Relaxed point defects in Ag4TeSO4 (P213)

Each is one defect in a periodic cell, named by the atoms that it adds and removes. Nearby atoms may have rearranged, and its site needn't be the most stable one. Unless it was free, the lattice is the bulk crystal's, which may come from another functional.

One Ag vacancy (Ag31O32S8Te8, charge +1), loosely relaxed in r2SCAN:
79
Lattice="8.7415 8.7415 0 8.7415 0 -8.7415 0 8.7415 -8.7415" pbc="T T T"
O 15.066 15.505 -15.529
O 11.166 11.182 -15.086
O 12.793 12.995 -15.03
S 12.006 12.007 -14.229
Ag 14.925 13.341 -13.984
O 12.984 11.174 -13.459
Ag 7.831 6.963 -13.343
O 11.192 12.775 -13.242
Ag 8.819 12.961 -13.107
Ag 8.803 4.325 -12.997
O 6.834 9.058 -12.959
Ag 12.276 14.909 -12.922
O 8.612 10.687 -12.736
Ag 10.568 8.688 -12.284
S 7.655 9.854 -11.995
Te 5.947 5.902 -11.525
Ag 13.38 12.216 -11.307
O 8.45 8.868 -11.184
O 15.495 10.688 -11.212
O 6.779 10.644 -11.121
O 10.712 6.305 -10.754
O 9.097 4.486 -10.664
O 9.026 13.304 -10.681
O 10.675 15.09 -10.677
Ag 4.141 7.804 -10.563
Ag 12.844 7.82 -10.575
Te 11.62 10.289 -10.242
S 9.886 5.482 -9.873
S 9.832 14.24 -9.845
Ag 6.914 12.925 -9.665
Ag 6.979 4.127 -9.542
O 8.918 6.317 -9.101
O 8.879 15.055 -9.027
O 10.709 4.717 -8.893
Ag 8.647 8.682 -8.855
Ag 5.285 10.561 -8.941
Ag 14.047 10.57 -8.945
O 10.656 13.424 -8.9
Ag 4.304 4.432 -8.689
Ag 13.053 4.445 -8.659
Ag 8.682 17.407 -8.747
Ag 9.623 2.562 -8.568
O 6.276 8.404 -8.588
O 15.066 8.413 -8.574
Ag 9.626 11.296 -8.557
O 4.484 6.799 -8.41
O 13.272 6.804 -8.43
Ag 11.276 8.921 -7.846
Ag 2.487 9.107 -7.723
S 5.45 7.62 -7.626
S 14.231 7.619 -7.628
Te 7.297 2.717 -7.17
Te 7.223 11.61 -7.212
Ag 8.503 5.225 -6.987
Ag 8.591 14.007 -6.88
O 6.291 6.777 -6.777
O 4.666 8.588 -6.803
O 13.435 8.576 -6.806
O 4.105 4.159 -6.321
O 11.119 11.192 -6.322
Ag 8.92 9.609 -6.216
Te 10.246 7.188 -5.895
Te 1.445 7.342 -5.904
S 3.248 3.265 -5.484
Ag 6.202 4.54 -5.327
O 4.146 2.422 -4.643
O 2.457 4.143 -4.566
Ag 7.858 6.86 -4.568
Ag 4.48 0.05 -4.442
Ag 4.453 8.853 -4.45
Ag 3.418 6.271 -4.312
O 6.841 9.024 -4.246
O 8.593 10.673 -4.072
Ag 10.577 8.525 -3.477
S 7.634 9.846 -3.28
Te 5.823 5.868 -2.908
Ag 4.571 3.446 -2.532
O 8.423 8.918 -2.425
Te 2.844 1.485 -1.477

One Ag vacancy (Ag31O32S8Te8, charge -1), loosely relaxed in r2SCAN:
79
Lattice="8.7415 8.7415 0 8.7415 0 -8.7415 0 8.7415 -8.7415" pbc="T T T"
O 14.98 15.501 -15.463
O 11.163 11.174 -15.087
Ag 8.947 9.58 -14.995
O 12.757 13.026 -15.027
S 12.001 12.01 -14.235
Ag 14.923 13.329 -13.957
O 13.008 11.2 -13.488
Ag 7.849 6.962 -13.379
O 11.194 12.751 -13.221
O 6.786 9.101 -12.965
Ag 8.836 13.059 -13.009
Ag 12.279 14.919 -12.914
O 8.589 10.693 -12.773
Ag 10.571 8.539 -12.265
S 7.62 9.873 -11.999
Te 5.957 5.955 -11.542
O 15.497 10.784 -11.272
Ag 13.329 12.27 -11.31
O 8.398 8.892 -11.188
O 6.781 10.71 -11.142
O 9.114 4.479 -10.685
O 10.687 6.338 -10.71
O 9.104 13.177 -10.652
O 10.759 14.964 -10.724
Ag 4.12 7.851 -10.525
Ag 12.906 7.867 -10.545
Te 11.599 10.282 -10.306
S 9.862 5.476 -9.863
S 9.899 14.163 -9.844
Ag 6.96 4.14 -9.605
Ag 6.945 12.913 -9.598
O 8.852 6.279 -9.109
Ag 14.076 10.507 -9.058
O 8.973 15.011 -9.078
Ag 5.224 10.571 -8.953
O 10.685 4.735 -8.875
O 10.732 13.375 -8.882
Ag 8.659 8.639 -8.825
Ag 13.048 4.461 -8.653
Ag 9.527 2.468 -8.595
Ag 4.342 4.386 -8.646
O 6.29 8.404 -8.6
Ag 9.587 11.282 -8.552
O 15.024 8.425 -8.484
O 4.526 6.778 -8.392
O 13.218 6.822 -8.393
Ag 2.478 8.943 -7.922
Ag 11.282 8.971 -7.868
S 5.487 7.615 -7.619
S 14.176 7.639 -7.578
Te 7.186 2.803 -7.186
Te 7.175 11.58 -7.192
Ag 8.449 14.049 -6.98
Ag 8.552 5.204 -6.922
O 6.356 6.777 -6.791
O 4.714 8.576 -6.793
O 13.365 8.574 -6.736
O 4.026 4.283 -6.284
O 11.174 11.182 -6.324
Ag 8.959 9.611 -6.21
Te 1.557 7.184 -5.934
Te 10.283 7.178 -5.905
S 3.274 3.28 -5.475
Ag 6.204 4.599 -5.227
O 4.274 2.46 -4.732
Ag 7.866 6.941 -4.589
O 2.456 4.021 -4.473
Ag 4.388 0.104 -4.387
Ag 4.468 8.84 -4.428
Ag 0.1 4.365 -4.332
O 6.83 9.1 -4.276
Ag 3.524 6.206 -4.165
O 8.586 10.748 -4.125
Ag 10.496 8.426 -3.413
S 7.642 9.916 -3.314
Te 5.948 5.939 -2.806
Ag 4.601 3.516 -2.541
O 8.418 9.02 -2.447
Te 2.821 1.548 -1.556

One Te vacancy (Ag32O32S8Te7, charge +2), loosely relaxed in r2SCAN:
79
Lattice="8.7415 8.7415 0 8.7415 0 -8.7415 0 8.7415 -8.7415" pbc="T T T"
Ag 13.09 13.101 -17.342
O 14.922 15.34 -15.278
O 11.199 11.208 -15.178
Ag 9.089 9.584 -14.866
O 12.756 13.075 -14.929
S 11.972 12.021 -14.225
Ag 15.033 13.145 -14.052
Ag 7.919 7.153 -13.761
O 12.928 11.164 -13.474
O 11.067 12.685 -13.25
Ag 4.331 8.768 -12.995
Ag 8.719 12.991 -13.044
O 8.319 10.556 -12.855
Ag 11.594 14.979 -12.772
O 6.658 8.776 -12.693
Ag 10.501 8.387 -12.284
O 15.498 11.777 -12.04
S 7.526 9.719 -11.913
Ag 13.299 11.978 -11.226
O 8.465 8.902 -11.107
O 6.697 10.582 -11.069
O 8.942 4.678 -10.745
O 10.675 6.38 -10.721
O 16.25 9.913 -10.692
O 9.355 13.228 -10.722
O 11.625 14.173 -10.646
Ag 12.918 7.805 -10.492
Ag 3.602 7.826 -10.331
Te 11.536 10.166 -10.282
S 10.268 14.131 -9.98
S 9.831 5.526 -9.883
O 9.722 15.491 -9.921
Ag 7.05 12.91 -9.713
Ag 7.135 3.736 -9.603
Ag 5.176 10.442 -9.089
O 10.667 4.634 -9.037
O 8.947 6.327 -9
Ag 14.038 10.339 -8.994
Ag 8.711 8.648 -8.762
Ag 8.704 17.381 -8.789
Ag 4.471 4.257 -8.572
O 4.701 6.622 -8.604
O 6.328 8.397 -8.588
Ag 9.58 11.272 -8.636
O 10.496 13.57 -8.625
Ag 9.567 2.598 -8.414
O 13.274 6.714 -8.319
O 15.133 8.251 -8.314
Ag 2.629 9.067 -7.872
Ag 11.374 9.12 -7.762
S 5.532 7.497 -7.72
S 14.183 7.497 -7.445
Te 7.152 11.521 -7.36
Te 7.1 2.727 -7.066
Ag 8.45 5.148 -6.963
Ag 8.676 13.817 -6.974
O 6.401 6.682 -6.864
O 4.634 8.326 -6.864
O 13.386 8.472 -6.656
O 3.981 4.238 -6.267
Ag 8.859 9.683 -6.177
O 11.094 11.166 -6.239
Te 1.678 7.085 -5.997
Te 10.166 7.254 -6.03
S 3.269 3.227 -5.426
Ag 6.123 4.662 -5.205
O 4.287 2.384 -4.744
Ag 7.827 7.054 -4.644
Ag 4.407 8.796 -4.46
O 2.525 3.978 -4.369
Ag 0.248 4.554 -4.305
O 6.691 9.479 -4.198
Ag 3.605 6.136 -4.102
O 8.783 10.639 -3.903
Ag 10.389 8.77 -3.648
S 7.428 10.412 -3.326
Te 6.07 6.032 -2.775
Ag 4.679 3.563 -2.586
Te 2.725 1.652 -1.605

One S vacancy (Ag32O32S7Te8, charge +2, atomic moments summing to 3.4 μB), loosely relaxed in r2SCAN:
79
Lattice="8.7415 8.7415 0 8.7415 0 -8.7415 0 8.7415 -8.7415" pbc="T T T"
Ag 13.078 13.073 -17.182
O 15.085 15.486 -15.51
O 14.339 12.224 -15.287
Ag 8.887 9.515 -15.012
O 11.759 11.04 -14.82
O 12.408 10.792 -13.812
Ag 14.615 13.401 -13.582
Ag 7.746 6.955 -13.37
Ag 8.767 4.436 -12.974
O 6.874 9.161 -13.048
Ag 9.107 13.05 -13.03
O 8.731 10.688 -12.879
O 11.264 13.149 -12.911
Ag 12.217 15.021 -12.889
Ag 10.579 8.447 -12.251
S 7.711 9.939 -12.083
Te 5.948 6.081 -11.373
O 15.307 10.85 -11.366
O 6.887 10.858 -11.3
Ag 12.758 12.595 -11.347
O 8.42 8.969 -11.204
O 9.055 13.363 -10.694
O 10.589 15.269 -10.695
O 9.145 4.452 -10.566
O 10.782 6.252 -10.584
Ag 4.047 7.91 -10.524
Ag 12.814 7.88 -10.461
Te 11.48 10.303 -10.302
S 9.83 14.333 -9.864
Ag 6.93 4.1 -9.661
S 9.91 5.436 -9.738
Ag 6.887 13.032 -9.746
Ag 5.336 10.404 -9.372
Ag 13.968 10.545 -9.144
O 8.931 6.289 -9.007
O 10.75 13.562 -8.978
O 8.85 15.071 -9.016
Ag 8.713 8.699 -8.859
O 10.703 4.664 -8.73
Ag 4.377 4.436 -8.586
O 6.334 8.336 -8.594
O 14.985 8.398 -8.563
Ag 9.544 2.514 -8.517
O 13.252 6.728 -8.371
O 4.47 6.806 -8.398
Ag 9.942 11.47 -8.215
Ag 2.482 8.828 -7.919
Ag 11.323 8.966 -7.857
S 5.469 7.603 -7.621
S 14.204 7.577 -7.592
Te 7.093 11.504 -7.535
Te 7.12 2.782 -7.22
Ag 8.44 13.857 -6.971
Ag 8.511 5.18 -6.888
O 6.28 6.735 -6.766
O 4.701 8.594 -6.808
O 13.404 8.505 -6.739
O 4 4.158 -6.265
Ag 8.79 9.614 -6.211
O 11.233 10.976 -6.202
Te 1.47 7.091 -5.897
Te 10.263 7.205 -5.924
S 3.279 3.183 -5.404
Ag 6.257 4.512 -5.176
O 4.291 2.455 -4.588
Ag 7.885 6.912 -4.604
O 2.384 3.935 -4.479
Ag 4.566 8.46 -4.453
Ag 4.476 0.108 -4.399
O 6.779 9.169 -4.376
O 8.453 10.871 -4.164
Ag 3.357 6.043 -4.072
Ag 10.468 8.661 -3.566
S 7.506 10.022 -3.384
Te 5.879 6.046 -2.895
Ag 4.46 3.67 -2.465
O 8.3 9.135 -2.492
Te 2.753 1.578 -1.541
Ag 8.581 8.667 -0.179

One S vacancy (Ag32O32S7Te8, charge +4, atomic moments summing to 1.7 μB), loosely relaxed in r2SCAN:
79
Lattice="8.7415 8.7415 0 8.7415 0 -8.7415 0 8.7415 -8.7415" pbc="T T T"
O 15.014 15.255 -15.435
Ag 8.922 9.517 -14.95
O 11.765 11.34 -14.834
O 10.88 14.182 -13.958
O 12.198 10.996 -13.735
Ag 14.797 13.434 -13.567
Ag 7.846 7.023 -13.278
Ag 8.843 13.102 -13.156
Ag 4.475 8.706 -13.074
Ag 8.866 4.477 -12.96
O 6.855 9.158 -12.954
O 8.67 10.747 -12.823
Ag 12.395 14.622 -12.521
Ag 10.534 8.392 -12.214
S 7.698 9.959 -12.012
Te 6.04 6.088 -11.284
Ag 13.437 12.259 -11.252
O 8.457 9.006 -11.151
O 6.861 10.839 -11.189
O 15.408 10.793 -11.235
O 10.626 15.077 -10.755
O 9.031 13.235 -10.729
O 9.089 4.541 -10.569
O 10.776 6.291 -10.583
Ag 12.866 7.803 -10.451
Ag 4.043 7.929 -10.46
Te 11.662 10.246 -10.397
S 9.813 14.199 -9.904
Ag 6.837 13.091 -9.814
S 9.878 5.502 -9.739
Ag 6.983 4.064 -9.521
Ag 5.253 10.484 -9.279
O 8.85 15.002 -9.091
O 8.919 6.397 -9.012
O 10.689 13.429 -8.968
Ag 13.948 10.47 -8.865
Ag 12.96 4.351 -8.781
Ag 8.678 8.801 -8.805
O 10.633 4.716 -8.719
Ag 4.351 4.484 -8.618
Ag 9.521 2.531 -8.511
O 6.293 8.535 -8.487
Ag 9.992 11.289 -8.508
O 13.259 6.623 -8.377
O 4.519 6.886 -8.382
O 15.02 8.281 -8.377
Ag 11.373 8.76 -7.97
Ag 2.468 8.954 -7.918
S 5.433 7.731 -7.559
Te 7.156 11.632 -7.58
S 14.184 7.418 -7.507
Te 7.137 2.722 -7.114
Ag 8.201 5.308 -7.06
Ag 8.435 14.034 -6.935
O 4.603 8.665 -6.751
O 6.27 6.892 -6.699
O 13.343 8.28 -6.632
O 11.211 10.926 -6.354
O 3.981 4.098 -6.324
Ag 8.964 10.093 -6.198
O 5.859 11.908 -6.248
Te 1.525 7.131 -5.918
Te 10.177 7.087 -5.907
S 3.255 3.099 -5.497
Ag 6.135 4.514 -5.23
O 4.248 2.318 -4.714
O 2.371 3.83 -4.552
Ag 7.806 7.056 -4.647
Ag 4.494 8.591 -4.397
O 6.776 9.208 -4.342
Ag 3.38 6.014 -4.151
O 8.505 10.866 -4.087
Ag 10.467 8.457 -3.519
S 7.554 9.987 -3.337
Te 5.867 6.029 -2.963
Ag 4.556 3.537 -2.687
O 8.345 9.042 -2.504
Te 2.718 1.599 -1.588
Ag 8.578 8.646 -0.153

One S vacancy (Ag32O32S7Te8, charge -4, atomic moments summing to 1.8 μB), loosely relaxed in r2SCAN:
79
Lattice="8.7415 8.7415 0 8.7415 0 -8.7415 0 8.7415 -8.7415" pbc="T T T"
O 15.133 15.643 -15.678
O 10.17 11.804 -15.291
O 13.01 13.517 -15.048
Ag 9.908 9.738 -14.919
Ag 11.966 11.747 -14.323
Ag 14.905 13.08 -13.843
Ag 7.939 6.8 -13.327
Ag 13.117 9.104 -13.326
O 13.631 11.226 -13.25
Ag 12.394 14.873 -13.193
O 6.837 9.031 -13.112
Ag 9 13.048 -12.914
O 8.502 10.717 -12.691
O 11.212 12.997 -12.667
Ag 10.53 8.451 -12.364
S 7.558 9.788 -12.053
Te 5.959 6.023 -11.595
Ag 13.089 12.409 -11.356
O 8.343 8.796 -11.251
O 6.6 10.486 -11.187
O 15.75 10.495 -11.065
O 10.562 6.393 -10.871
O 9.036 4.492 -10.802
Ag 12.957 7.807 -10.814
Ag 4.113 7.783 -10.6
O 10.591 15.011 -10.554
O 8.978 13.173 -10.504
Te 11.502 10.206 -10.415
S 9.805 5.491 -10.002
Ag 6.806 4.26 -9.712
Ag 6.77 12.494 -9.688
S 9.763 14.166 -9.711
Ag 13.965 10.58 -9.331
O 8.821 6.234 -9.17
O 10.715 4.749 -9.103
Ag 8.62 8.575 -8.871
O 8.782 14.991 -8.947
Ag 9.581 2.511 -8.715
O 15.14 8.509 -8.745
Ag 0.134 8.614 -8.657
O 10.586 13.39 -8.738
Ag 4.265 4.373 -8.599
O 13.35 6.921 -8.613
O 6.322 8.097 -8.572
Ag 9.539 11.178 -8.635
Ag 13.049 4.579 -8.478
O 4.334 6.771 -8.381
Ag 4.762 10.628 -8.396
Ag 11.275 8.922 -7.986
S 14.302 7.735 -7.794
S 5.329 7.574 -7.62
Te 7.056 2.785 -7.455
Te 7.167 11.404 -7.153
O 4.628 8.716 -6.974
O 13.486 8.675 -6.977
Ag 8.84 4.908 -6.864
Ag 8.244 13.931 -6.89
O 5.942 6.735 -6.581
Ag 8.96 9.502 -6.251
O 11.169 11.132 -6.338
O 3.923 4.308 -6.232
Te 10.347 7.136 -6.054
Te 1.494 7.131 -6.042
S 3.255 3.22 -5.459
Ag 6.339 4.35 -5.313
Ag 7.81 6.807 -4.925
O 4.313 2.414 -4.799
Ag 4.49 0.043 -4.525
Ag 3.676 6.292 -4.5
O 2.439 3.873 -4.404
Ag 8.832 12.829 -4.39
O 6.872 8.852 -4.124
O 8.712 10.419 -4.037
Ag 10.655 8.336 -3.565
S 7.76 9.614 -3.204
Te 5.92 5.691 -2.933
Ag 4.325 3.476 -2.402
O 8.559 8.631 -2.425
Te 2.795 1.399 -1.511

One S vacancy (Ag32O32S7Te8, charge +3, atomic moments summing to 2.5 μB), loosely relaxed in r2SCAN:
79
Lattice="8.7415 8.7415 0 8.7415 0 -8.7415 0 8.7415 -8.7415" pbc="T T T"
O 15.029 15.287 -15.438
Ag 8.892 9.501 -14.975
O 11.632 11.455 -14.931
O 10.976 14.233 -14.037
O 12.012 11.095 -13.818
Ag 14.827 13.395 -13.506
Ag 7.829 7.003 -13.314
Ag 4.51 8.707 -13.064
Ag 8.939 13.094 -13.136
Ag 8.893 4.477 -12.968
O 6.893 9.164 -12.972
O 8.715 10.739 -12.831
Ag 12.464 14.62 -12.57
Ag 10.541 8.382 -12.22
S 7.727 9.967 -12.023
Te 6.048 6.105 -11.28
O 15.404 10.763 -11.239
O 6.886 10.857 -11.218
Ag 13.434 12.258 -11.218
O 8.47 9.016 -11.145
O 10.629 15.079 -10.777
O 9.055 13.218 -10.718
O 9.103 4.505 -10.582
O 10.791 6.259 -10.607
Ag 12.879 7.821 -10.457
Ag 4.005 7.892 -10.474
Te 11.66 10.249 -10.4
S 9.826 14.207 -9.911
S 9.872 5.494 -9.76
Ag 6.853 13.067 -9.743
Ag 6.978 4.082 -9.535
Ag 5.263 10.479 -9.278
O 8.894 6.395 -9.085
O 8.849 15.007 -9.112
O 10.707 13.462 -8.96
Ag 13.949 10.483 -8.862
Ag 8.641 8.793 -8.783
Ag 12.95 4.346 -8.714
O 10.613 4.73 -8.711
Ag 4.359 4.499 -8.595
Ag 9.509 2.522 -8.535
O 6.266 8.464 -8.51
Ag 9.989 11.31 -8.494
O 4.434 6.89 -8.352
O 15 8.279 -8.413
O 13.238 6.629 -8.348
Ag 11.336 8.751 -7.935
Ag 2.438 8.917 -7.937
S 5.388 7.719 -7.554
S 14.182 7.432 -7.508
Te 7.158 11.561 -7.508
Te 7.139 2.731 -7.123
Ag 8.176 5.317 -7.048
Ag 8.431 13.97 -6.957
O 4.592 8.705 -6.767
O 6.193 6.872 -6.675
O 13.361 8.316 -6.635
O 4.013 4.135 -6.29
O 11.261 10.953 -6.34
Ag 9.034 10.072 -6.181
O 5.832 11.853 -6.185
Te 1.499 7.107 -5.927
Te 10.106 7.11 -5.939
S 3.298 3.12 -5.474
Ag 6.181 4.493 -5.149
O 4.3 2.341 -4.701
Ag 7.763 6.974 -4.605
O 2.411 3.832 -4.516
Ag 4.5 8.633 -4.404
O 6.789 9.187 -4.354
Ag 3.418 6.051 -4.166
O 8.502 10.864 -4.084
Ag 10.485 8.507 -3.591
S 7.557 9.969 -3.346
Te 5.865 6.019 -2.877
Ag 4.552 3.549 -2.637
O 8.357 9.022 -2.522
Te 2.724 1.58 -1.591
Ag 8.555 8.64 -0.176

One S vacancy (Ag32O32S7Te8, charge +1, atomic moments summing to 2.5 μB), loosely relaxed in r2SCAN:
79
Lattice="8.7415 8.7415 0 8.7415 0 -8.7415 0 8.7415 -8.7415" pbc="T T T"
Ag 13.075 13.097 -17.254
O 15.148 15.561 -15.569
O 14.297 12.379 -15.342
Ag 8.907 9.515 -14.988
O 11.784 11.072 -14.682
O 12.548 10.818 -13.748
Ag 14.624 13.448 -13.587
Ag 7.758 6.938 -13.373
O 6.841 9.119 -13.055
Ag 9.053 13.043 -13.091
Ag 8.768 4.416 -12.988
O 8.698 10.644 -12.854
Ag 12.232 14.99 -12.878
O 11.252 12.986 -12.778
Ag 10.568 8.457 -12.251
S 7.671 9.89 -12.08
Te 5.985 6.074 -11.35
O 6.832 10.805 -11.304
O 15.338 10.816 -11.32
Ag 12.98 12.491 -11.278
O 8.368 8.92 -11.195
O 9.083 13.373 -10.714
O 10.602 15.285 -10.665
O 9.14 4.428 -10.584
O 10.774 6.23 -10.622
Ag 4.062 7.913 -10.546
Ag 12.811 7.896 -10.472
Te 11.432 10.302 -10.287
S 9.835 14.332 -9.86
S 9.903 5.422 -9.768
Ag 6.928 12.939 -9.75
Ag 6.922 4.084 -9.631
Ag 5.297 10.411 -9.358
Ag 13.921 10.576 -9.115
O 8.927 6.281 -9.045
O 10.739 13.561 -8.962
O 8.838 15.061 -9.019
Ag 8.704 8.689 -8.852
O 10.7 4.663 -8.753
Ag 4.364 4.487 -8.574
O 6.325 8.331 -8.599
O 14.982 8.428 -8.646
Ag 9.551 2.517 -8.498
O 13.29 6.728 -8.4
O 4.435 6.85 -8.361
Ag 9.79 11.508 -8.248
Ag 2.494 8.875 -7.888
Ag 11.271 8.985 -7.85
S 5.462 7.628 -7.607
S 14.229 7.611 -7.648
Te 7.024 11.45 -7.493
Te 7.129 2.772 -7.192
Ag 8.376 13.849 -6.984
Ag 8.469 5.214 -6.926
O 6.267 6.754 -6.755
O 13.423 8.535 -6.806
O 4.729 8.642 -6.793
O 4.03 4.243 -6.251
O 11.252 11.076 -6.318
Ag 8.791 9.59 -6.2
Te 1.481 7.088 -5.896
Te 10.264 7.231 -5.922
S 3.291 3.227 -5.454
Ag 6.276 4.491 -5.149
O 4.286 2.452 -4.663
Ag 7.869 6.904 -4.614
O 2.393 3.942 -4.503
Ag 4.447 0.098 -4.446
Ag 4.553 8.49 -4.439
O 6.788 9.145 -4.335
Ag 3.384 6.059 -4.07
O 8.469 10.843 -4.134
Ag 10.503 8.615 -3.555
S 7.53 9.991 -3.35
Te 5.897 6.014 -2.858
Ag 4.453 3.648 -2.507
O 8.327 9.099 -2.473
Te 2.734 1.584 -1.54
Ag 8.596 8.663 -0.148

One S vacancy (Ag32O32S7Te8, charge +5, atomic moments summing to 2.5 μB), loosely relaxed in r2SCAN:
79
Lattice="8.7415 8.7415 0 8.7415 0 -8.7415 0 8.7415 -8.7415" pbc="T T T"
O 14.966 15.204 -15.441
Ag 8.918 9.537 -14.948
O 11.759 11.295 -14.747
O 10.866 14.184 -13.88
O 12.335 10.968 -13.713
Ag 14.802 13.444 -13.572
Ag 7.849 7.037 -13.295
Ag 4.528 8.698 -13.056
Ag 8.766 13.12 -13.127
Ag 8.855 4.475 -12.96
O 6.866 9.175 -12.957
O 8.665 10.78 -12.827
Ag 12.388 14.604 -12.435
Ag 10.535 8.423 -12.229
S 7.701 9.983 -12.012
Te 6.064 6.098 -11.286
Ag 13.509 12.23 -11.27
O 8.469 9.037 -11.154
O 15.453 10.724 -11.24
O 6.854 10.856 -11.191
O 10.602 15.104 -10.771
O 9 13.266 -10.727
O 9.065 4.583 -10.576
O 10.773 6.311 -10.582
Ag 12.834 7.829 -10.445
Ag 4.058 7.942 -10.439
Te 11.655 10.28 -10.42
S 9.797 14.224 -9.909
Ag 6.823 13.124 -9.805
S 9.868 5.528 -9.74
Ag 6.985 4.067 -9.52
Ag 5.274 10.497 -9.249
O 8.848 15.026 -9.08
O 8.925 6.429 -8.998
O 10.682 13.445 -8.991
Ag 13.942 10.454 -8.881
Ag 12.933 4.346 -8.822
Ag 8.709 8.805 -8.81
O 10.616 4.724 -8.726
Ag 4.337 4.474 -8.641
Ag 9.518 2.547 -8.497
O 6.304 8.555 -8.485
Ag 9.961 11.317 -8.538
O 13.263 6.614 -8.433
O 4.553 6.876 -8.407
O 15.001 8.297 -8.306
Ag 11.419 8.855 -7.937
Ag 2.471 8.974 -7.898
S 5.449 7.727 -7.571
Te 7.17 11.656 -7.581
S 14.151 7.385 -7.506
Te 7.115 2.71 -7.129
Ag 8.192 5.282 -7.073
Ag 8.442 14.055 -6.933
O 4.603 8.64 -6.755
O 6.295 6.89 -6.716
O 13.258 8.191 -6.615
O 11.2 10.935 -6.377
O 3.99 4.089 -6.331
Ag 8.959 10.085 -6.22
O 5.911 11.875 -6.215
Te 10.12 7.043 -5.852
Te 1.528 7.155 -5.928
S 3.246 3.097 -5.512
Ag 6.108 4.487 -5.243
O 4.226 2.303 -4.723
O 2.356 3.833 -4.575
Ag 7.731 7.001 -4.637
Ag 4.513 8.537 -4.411
O 6.826 9.159 -4.37
Ag 3.319 5.997 -4.138
O 8.53 10.844 -4.117
Ag 10.548 8.514 -3.525
S 7.601 9.945 -3.363
Te 5.798 6.015 -2.965
Ag 4.559 3.498 -2.701
O 8.419 8.997 -2.552
Te 2.73 1.618 -1.554
Ag 8.568 8.661 -0.161

One O vacancy (Ag32O31S8Te8, charge +2), loosely relaxed in r2SCAN:
79
Lattice="8.7415 8.7415 0 8.7415 0 -8.7415 0 8.7415 -8.7415" pbc="T T T"
O 15.066 15.499 -15.513
Ag 8.954 9.603 -14.952
O 12.924 12.954 -15.029
S 12.039 12.01 -14.226
Ag 14.966 13.276 -14.008
Ag 7.859 6.903 -13.303
O 12.974 11.215 -13.339
O 11.211 12.888 -13.309
O 6.837 9.041 -12.967
Ag 8.786 13.031 -13.029
Ag 12.193 14.952 -12.936
O 8.624 10.657 -12.807
Ag 10.585 8.495 -12.218
S 7.655 9.844 -12.01
Te 5.85 5.876 -11.614
Ag 13.302 12.21 -11.268
O 8.438 8.893 -11.169
O 6.806 10.701 -11.185
O 15.519 10.741 -11.153
O 9.035 4.498 -10.652
O 10.689 6.289 -10.693
O 9.071 13.238 -10.671
O 10.711 15.041 -10.722
Ag 4.162 7.867 -10.578
Ag 12.902 7.854 -10.546
Te 11.594 10.258 -10.267
S 9.868 14.209 -9.866
S 9.835 5.465 -9.842
Ag 6.901 4.206 -9.587
Ag 6.927 12.923 -9.617
O 8.871 6.307 -9.07
O 8.912 15.044 -9.08
Ag 5.283 10.58 -9.002
O 10.647 4.681 -8.862
Ag 14.02 10.55 -8.943
O 10.687 13.425 -8.895
Ag 8.672 8.646 -8.814
Ag 4.265 4.423 -8.656
Ag 13.011 4.463 -8.721
Ag 9.591 2.521 -8.551
O 6.292 8.426 -8.599
O 15.036 8.413 -8.555
Ag 9.621 11.27 -8.558
O 4.499 6.824 -8.437
O 13.254 6.798 -8.4
Ag 2.516 8.938 -7.874
Ag 11.3 8.976 -7.833
S 5.46 7.643 -7.64
S 14.217 7.609 -7.603
Te 7.2 2.827 -7.17
Te 7.218 11.557 -7.222
Ag 8.53 14.004 -6.963
Ag 8.464 5.27 -6.924
O 6.298 6.797 -6.791
O 4.668 8.606 -6.816
O 13.427 8.559 -6.766
O 4.045 4.224 -6.301
O 11.153 11.159 -6.346
Ag 8.95 9.626 -6.169
Te 1.544 7.195 -5.886
Te 10.256 7.201 -5.925
S 3.255 3.249 -5.49
Ag 6.156 4.617 -5.222
O 4.219 2.418 -4.71
Ag 7.864 6.935 -4.576
Ag 4.419 0.086 -4.458
O 2.434 4.026 -4.516
Ag 4.482 8.775 -4.449
Ag 0.104 4.295 -4.332
O 6.817 9.112 -4.223
Ag 3.518 6.155 -4.14
O 8.588 10.73 -4.041
Ag 10.527 8.555 -3.495
S 7.627 9.903 -3.255
Te 5.939 5.955 -2.794
Ag 4.628 3.511 -2.596
O 8.425 8.949 -2.43
Te 2.858 1.55 -1.524
Ag 8.639 8.647 -0.093
